Relaxed surfaces of Rb2LiFeF6 (Fm-3m)

Miller indices refer to the conventional cell with roughly a = 8.2 Å. A slab's termination, or an adsorbate's site, needn't be the most stable one. Unless it was free, the lattice is the bulk crystal's, which may come from another functional.

A (111) slab (36 F, 6 Fe, 6 Li and 12 Rb atoms), relaxed in r2SCAN:
60
Lattice="5.7951 0 0 0 10.0374 0 0 0 30.095" pbc="T T F"
Li 0 3.347 8.695
Rb 0 9.893 9.025
F 2.898 0.191 9.141
F 1.507 2.536 9.112
F 4.288 2.536 9.112
Rb 2.898 5.159 9.086
F 0 5.035 9.198
F 1.345 7.424 9.242
F 4.45 7.424 9.242
Fe 2.898 1.695 10.253
Fe 0 6.682 10.333
F 1.5 0.92 11.375
F 4.295 0.92 11.375
F 2.898 3.307 11.372
Rb 2.898 8.397 11.385
F 1.388 5.848 11.465
F 4.407 5.848 11.465
F 0 8.291 11.469
Rb 0 3.336 11.651
Li 2.898 5.1 12.612
Li 0 9.957 12.679
Rb 2.898 1.688 13.839
Rb 0 6.676 13.873
F 2.898 6.777 13.86
F 1.51 9.177 13.863
F 4.285 9.177 13.863
F 0 1.744 13.977
F 1.374 4.129 13.978
F 4.421 4.129 13.978
Fe 2.898 8.375 14.978
Fe 0 3.334 15.118
F 1.524 7.58 16.118
F 4.271 7.58 16.118
F 2.898 9.965 16.119
F 1.387 2.532 16.234
F 4.408 2.532 16.234
F 0 4.932 16.237
Rb 2.898 5.033 16.223
Rb 0 10.021 16.257
Li 2.898 1.752 17.418
Li 0 6.609 17.484
Rb 2.898 8.373 18.445
F 2.898 3.418 18.628
F 1.509 5.861 18.631
F 4.286 5.861 18.631
F 1.397 0.752 18.722
F 4.398 0.752 18.722
Rb 0 3.312 18.711
F 0 8.402 18.724
Fe 2.898 5.027 19.763
Fe 0 10.014 19.843
F 1.552 4.285 20.855
F 4.243 4.285 20.855
F 2.898 6.674 20.898
F 0 1.481 20.955
Rb 0 6.55 21.01
F 1.391 9.173 20.984
F 4.404 9.173 20.984
Rb 2.898 1.816 21.072
Li 2.898 8.362 21.402

A (111) slab (36 F, 6 Fe, 6 Li and 12 Rb atoms), relaxed in r2SCAN with the first 20 atoms held:
60
Lattice="5.7951 0 0 0 10.0374 0 0 0 28.9121" pbc="T T F"
Li 2.898 1.673 12.682
Li 0 6.692 12.682
F 1.382 0.798 13.919
F 4.413 0.798 13.919
Rb 0 3.346 13.865
F 2.898 3.423 13.919
F 1.516 5.817 13.919
F 4.279 5.817 13.919
F 0 8.442 13.919
Rb 2.898 8.364 13.865
Fe 0 0 15.047
Fe 2.898 5.019 15.047
F 0 1.596 16.176
Rb 2.898 1.673 16.23
F 1.516 4.221 16.176
F 4.279 4.221 16.176
F 2.898 6.614 16.176
Rb 0 6.692 16.23
F 1.382 9.24 16.176
F 4.413 9.24 16.176
Li 0 -0.001 8.664
Li 2.898 5.023 8.677
F 0 1.728 9.013
F 1.395 4.159 9.024
F 4.4 4.159 9.024
F 2.898 6.757 9.029
F 1.496 9.17 9.018
F 4.299 9.17 9.018
Rb 2.898 1.67 9.11
Rb 0 6.698 9.12
Fe 0 3.345 10.23
Fe 2.898 8.366 10.231
F 1.401 2.527 11.313
F 4.394 2.527 11.313
F 0 4.974 11.317
F 1.488 7.555 11.319
F 4.307 7.555 11.319
F 2.898 9.978 11.312
Rb 2.898 5.022 11.655
Rb 0 10.031 11.653
Li 0 3.394 17.65
Li 2.898 8.416 17.643
F 2.898 0.078 18.613
F 1.523 2.486 18.625
F 4.272 2.486 18.625
F 0 5.097 18.613
F 1.372 7.504 18.627
F 4.423 7.504 18.627
Rb 0 0.029 18.696
Rb 2.898 5.044 18.694
Fe 2.898 1.714 19.8
Fe 0 6.734 19.798
F 1.564 0.94 20.826
F 4.231 0.94 20.826
F 2.898 3.281 20.832
F 1.332 5.961 20.824
F 4.463 5.961 20.824
F 0 8.3 20.833
Rb 0 3.389 21.18
Rb 2.898 8.412 21.182

A (110) slab (24 F, 4 Fe, 4 Li and 8 Rb atoms), relaxed in r2SCAN with the first 16 atoms held:
40
Lattice="5.7951 0 0 0 8.1955 0 0 0 27.3564" pbc="T T F"
Fe 0 0 12.229
F 0 1.954 12.229
Rb 2.898 2.049 12.229
Li 0 4.098 12.229
Rb 2.898 6.147 12.229
F 0 6.241 12.229
F 1.382 0 13.611
F 4.413 0 13.611
F 1.516 4.098 13.745
F 4.279 4.098 13.745
Li 2.898 0 15.127
Rb 0 2.049 15.127
F 2.898 2.143 15.127
Fe 2.898 4.098 15.127
Rb 0 6.147 15.127
F 2.898 6.052 15.127
F 1.515 4.098 8.078
F 4.28 4.098 8.078
Rb 0 2.151 9.208
Rb 0 6.044 9.208
Fe 2.898 4.098 9.313
F 2.898 2.036 9.398
F 2.898 6.16 9.398
Li 2.898 0 9.786
F 1.35 0 10.806
F 4.445 0 10.806
F 1.517 4.098 10.765
F 4.278 4.098 10.765
F 1.381 0 16.592
F 4.414 0 16.592
F 1.548 4.098 16.551
F 4.247 4.098 16.551
Li 0 4.098 17.57
Fe 0 0 18.044
F 0 2.062 17.958
F 0 6.133 17.958
Rb 2.898 1.947 18.149
Rb 2.898 6.249 18.149
F 1.382 0 19.279
F 4.413 0 19.279

A (100) slab (24 F, 4 Fe, 4 Li and 8 Rb atoms), relaxed in r2SCAN:
40
Lattice="5.7951 0 0 0 5.7951 0 0 0 32.2909" pbc="T T F"
Rb 2.898 0 8.028
F 2.898 2.898 8.025
Fe 2.898 2.898 9.918
F 1.527 1.468 9.965
F 4.268 1.468 9.965
F 1.527 4.327 9.965
F 4.268 4.327 9.965
Li 0 0 10.271
F 2.898 2.898 11.901
Rb 2.898 0 12.045
Rb 0 2.898 11.964
F 0 0 12.148
Li 2.898 2.898 14.03
Fe 0 0 14.113
F 1.379 1.382 14.087
F 4.416 1.382 14.087
F 1.379 4.413 14.087
F 4.416 4.413 14.087
F 0 0 16.052
Rb 2.898 0 16.15
Rb 0 2.898 16.141
F 2.898 2.898 16.238
F 1.518 1.515 18.204
F 4.277 1.515 18.204
Fe 2.898 2.898 18.178
F 1.518 4.28 18.204
F 4.277 4.28 18.204
Li 0 0 18.26
F 2.898 2.898 20.143
Rb 0 2.898 20.246
Rb 2.898 0 20.326
F 0 0 20.39
Li 2.898 2.898 22.02
F 1.37 1.429 22.326
F 4.425 1.429 22.326
F 1.37 4.366 22.326
F 4.425 4.366 22.326
Fe 0 0 22.372
F 0 0 24.265
Rb 0 2.898 24.263
